Relaxed surfaces of Pt3Te6Ta4S8 (P-3)

Miller indices refer to the conventional cell with roughly a = 6.8 Å, c = 24.9 Å. A slab's termination, or an adsorbate's site, needn't be the most stable one. Unless it was free, the lattice is the bulk crystal's, which may come from another functional.

A (0001) slab with C added as an adsorbate (1 C, 6 Pt, 16 S, 8 Ta and 12 Te atoms), relaxed in RPBE with the first 30 atoms held:
43
Lattice="6.7806 0 0 -3.3903 5.8722 0 0 0 36.4703" pbc="T T F"
S 1.701 0.981 3.036
S 5.08 0.983 3.036
S 0 3.915 3.012
S 3.389 3.908 3.036
Ta 0 0 4.585
Ta -1.674 2.95 4.585
Ta 1.673 2.948 4.585
Ta 0.001 5.847 4.585
S 1.701 0.981 6.141
S 5.081 0.983 6.141
S 3.389 3.909 6.141
S 0 3.915 6.165
Te 4.52 0 11.021
Te 1.13 1.958 11.021
Te -2.26 3.915 11.021
Pt 0 0 12.49
Pt 3.39 1.957 12.491
Pt 0 3.915 12.491
Te 2.26 0 13.96
Te -1.13 1.957 13.96
Te 2.261 3.915 13.96
Te 4.521 0 20.011
Te 1.13 1.957 20.011
Te -2.26 3.915 20.011
Pt 0 0 21.48
Pt 3.39 1.957 21.479
Pt 0 3.915 21.48
Te 2.26 0 22.949
Te -1.131 1.957 22.949
Te 2.26 3.914 22.949
S -0.073 2.026 27.89
S 3.47 2.024 27.89
S 1.698 4.776 27.884
S -1.693 5.024 28.026
Ta 3.66 0.081 29.514
Ta 6.516 0.083 29.514
C 1.698 0.358 29.518
Ta 1.699 2.806 29.514
Ta -1.693 2.938 29.516
S -1.693 5.025 31.005
S -0.072 2.026 31.135
S 3.469 2.024 31.136
S 1.698 4.775 31.142

A (0001) slab with C added as an adsorbate (1 C, 6 Pt, 16 S, 8 Ta and 12 Te atoms), relaxed in RPBE with the first 30 atoms held:
43
Lattice="6.7806 0 0 -3.3903 5.8722 0 0 0 36.4703" pbc="T T F"
S 1.701 0.981 3.036
S 5.08 0.983 3.036
S 0 3.915 3.012
S 3.389 3.908 3.036
Ta 0 0 4.585
Ta -1.674 2.95 4.585
Ta 1.673 2.948 4.585
Ta 0.001 5.847 4.585
S 1.701 0.981 6.141
S 5.081 0.983 6.141
S 3.389 3.909 6.141
S 0 3.915 6.165
Te 4.52 0 11.021
Te 1.13 1.958 11.021
Te -2.26 3.915 11.021
Pt 0 0 12.49
Pt 3.39 1.957 12.491
Pt 0 3.915 12.491
Te 2.26 0 13.96
Te -1.13 1.957 13.96
Te 2.261 3.915 13.96
Te 4.521 0 20.011
Te 1.13 1.957 20.011
Te -2.26 3.915 20.011
Pt 0 0 21.48
Pt 3.39 1.957 21.479
Pt 0 3.915 21.48
Te 2.26 0 22.949
Te -1.131 1.957 22.949
Te 2.26 3.914 22.949
S 0 2.004 27.819
S -1.654 4.87 27.819
S 1.654 4.87 27.819
S 3.39 1.957 27.87
Ta 0 0 29.25
Ta 3.39 0.026 29.443
Ta 1.718 2.923 29.443
Ta 5.063 2.923 29.443
S 0 1.881 31.042
S 3.39 1.957 31
S -1.761 4.932 31.042
S 1.761 4.932 31.042
C 0 0 31.42

A (0001) slab with CH3 added as an adsorbate (1 C, 3 H, 6 Pt, 16 S, 8 Ta and 12 Te atoms), relaxed in RPBE with the first 30 atoms held:
46
Lattice="6.7806 0 0 -3.3903 5.8722 0 0 0 36.4703" pbc="T T F"
S 1.701 0.981 3.036
S 5.08 0.983 3.036
S 0 3.915 3.012
S 3.389 3.908 3.036
Ta 0 0 4.585
Ta -1.674 2.95 4.585
Ta 1.673 2.948 4.585
Ta 0.001 5.847 4.585
S 1.701 0.981 6.141
S 5.081 0.983 6.141
S 3.389 3.909 6.141
S 0 3.915 6.165
Te 4.52 0 11.021
Te 1.13 1.958 11.021
Te -2.26 3.915 11.021
Pt 0 0 12.49
Pt 3.39 1.957 12.491
Pt 0 3.915 12.491
Te 2.26 0 13.96
Te -1.13 1.957 13.96
Te 2.261 3.915 13.96
Te 4.521 0 20.011
Te 1.13 1.957 20.011
Te -2.26 3.915 20.011
Pt 0 0 21.48
Pt 3.39 1.957 21.479
Pt 0 3.915 21.48
Te 2.26 0 22.949
Te -1.131 1.957 22.949
Te 2.26 3.914 22.949
S -0.017 1.97 27.817
S 3.407 1.97 27.817
S -1.695 4.876 27.817
S 1.695 4.897 27.985
Ta 0.108 0.065 29.397
Ta 3.283 0.065 29.397
Ta 1.695 2.814 29.397
Ta -1.695 2.939 29.393
S 1.695 4.897 30.84
S -0.015 1.969 30.987
S 3.405 1.969 30.987
S -1.695 4.879 30.987
C 1.696 4.897 32.663
H 5.099 0.067 32.999
H 0.787 4.388 32.999
H 2.592 4.365 32.999

A (0001) slab (6 Pt, 16 S, 8 Ta and 12 Te atoms), relaxed in RPBE with the first 30 atoms held:
42
Lattice="6.7806 0 0 -3.3903 5.8722 0 0 0 36.4703" pbc="T T F"
S 1.701 0.981 3.036
S 5.08 0.983 3.036
S 0 3.915 3.012
S 3.389 3.908 3.036
Ta 0 0 4.585
Ta -1.674 2.95 4.585
Ta 1.673 2.948 4.585
Ta 0.001 5.847 4.585
S 1.701 0.981 6.141
S 5.081 0.983 6.141
S 3.389 3.909 6.141
S 0 3.915 6.165
Te 4.52 0 11.021
Te 1.13 1.958 11.021
Te -2.26 3.915 11.021
Pt 0 0 12.49
Pt 3.39 1.957 12.491
Pt 0 3.915 12.491
Te 2.26 0 13.96
Te -1.13 1.957 13.96
Te 2.261 3.915 13.96
Te 4.521 0 20.011
Te 1.13 1.957 20.011
Te -2.26 3.915 20.011
Pt 0 0 21.48
Pt 3.39 1.957 21.479
Pt 0 3.915 21.48
Te 2.26 0 22.949
Te -1.131 1.957 22.949
Te 2.26 3.914 22.949
S -0.009 1.965 27.817
S 3.4 1.965 27.817
S -1.695 4.885 27.817
S 1.695 4.896 27.857
Ta 0.039 0.025 29.388
Ta 3.352 0.025 29.388
Ta -1.695 2.939 29.387
Ta 1.695 2.894 29.388
S 1.695 4.896 30.911
S -0.01 1.966 30.952
S 3.401 1.966 30.952
S -1.695 4.884 30.952
